Relaxed surfaces of Cs3TlPb4O6 (P21/m)

Miller indices refer to the conventional cell with roughly a = 13.8 Å, b = 6.3 Å, c = 9.2 Å, beta = 90.0°. A slab's termination, or an adsorbate's site, needn't be the most stable one. Unless it was free, the lattice is the bulk crystal's, which may come from another functional.

A (100) slab (6 Cs, 12 O, 8 Pb and 2 Tl atoms), relaxed in r2SCAN:
28
Lattice="6.3426 0 0 0 9.1181 0 0 0 26.9029" pbc="T T F"
Pb 4.757 2.828 8.302
Cs 1.586 0.585 8.479
Tl 4.757 7.354 8.539
O 4.757 0.658 8.797
Pb 1.586 4.658 9.276
O 0.022 3.169 9.746
O 3.149 3.169 9.746
O 3.245 7.902 10.463
O 6.268 7.902 10.463
Pb 4.757 0.337 10.939
O 1.586 5.29 11.418
Cs 4.757 5.069 11.535
Pb 1.586 7.4 11.809
Cs 1.586 2.47 12.107
Cs 4.757 8.009 14.796
Pb 4.757 3.079 15.094
Cs 1.586 5.41 15.368
O 4.757 5.189 15.485
Pb 1.586 1.024 15.964
O 0.074 2.577 16.44
O 3.097 2.577 16.44
O 3.193 7.31 17.157
O 6.321 7.31 17.157
Pb 4.757 5.821 17.627
O 1.586 0.703 18.106
Cs 4.757 0.776 18.424
Tl 1.586 3.125 18.364
Pb 1.586 7.651 18.601

A (100) slab (12 Cs, 24 O, 16 Pb and 4 Tl atoms), relaxed in r2SCAN with the first 28 atoms held:
56
Lattice="6.3426 0 0 0 9.1181 0 0 0 40.6166" pbc="T T F"
Cs 4.757 8.143 14.929
Pb 4.757 3.263 15.279
Cs 1.586 5.596 15.497
O 4.757 5.358 15.655
Pb 1.586 1.252 16.155
O 0.079 2.787 16.618
O 3.092 2.787 16.618
O 3.186 7.48 17.289
O 6.327 7.48 17.289
Pb 4.757 6.017 17.783
O 1.586 0.898 18.297
Tl 1.586 3.349 18.539
Cs 4.757 0.965 18.59
Pb 1.586 7.823 18.713
Pb 4.757 3.337 21.904
Cs 1.586 1.076 22.027
Tl 4.757 7.81 22.078
O 4.757 1.144 22.319
Pb 1.586 5.142 22.833
O 0.015 3.679 23.328
O 3.156 3.679 23.328
O 3.25 8.372 23.998
O 6.264 8.372 23.998
Pb 4.757 0.789 24.461
O 1.586 5.802 24.962
Cs 4.757 5.563 25.12
Pb 1.586 7.896 25.337
Cs 1.586 3.017 25.687
Pb 4.757 2.987 8.457
Cs 1.586 0.744 8.627
Tl 4.757 7.511 8.684
O 4.757 0.816 8.944
Pb 1.586 4.811 9.431
O 0.022 3.323 9.902
O 3.149 3.323 9.902
O 3.245 8.058 10.607
O 6.268 8.058 10.607
Pb 4.757 0.494 11.086
O 1.586 5.45 11.57
Cs 4.757 5.226 11.688
Pb 1.586 7.563 11.954
Cs 1.586 2.629 12.268
Cs 4.757 8.53 28.349
Pb 4.757 3.597 28.662
Cs 1.586 5.933 28.928
O 4.757 5.71 29.046
Pb 1.586 1.548 29.531
O 0.074 3.101 30.009
O 3.097 3.101 30.009
O 3.193 7.836 30.714
O 6.321 7.836 30.714
Pb 4.757 6.349 31.186
O 1.586 1.226 31.673
Tl 1.586 3.648 31.932
Cs 4.757 1.297 31.99
Pb 1.586 8.172 32.159
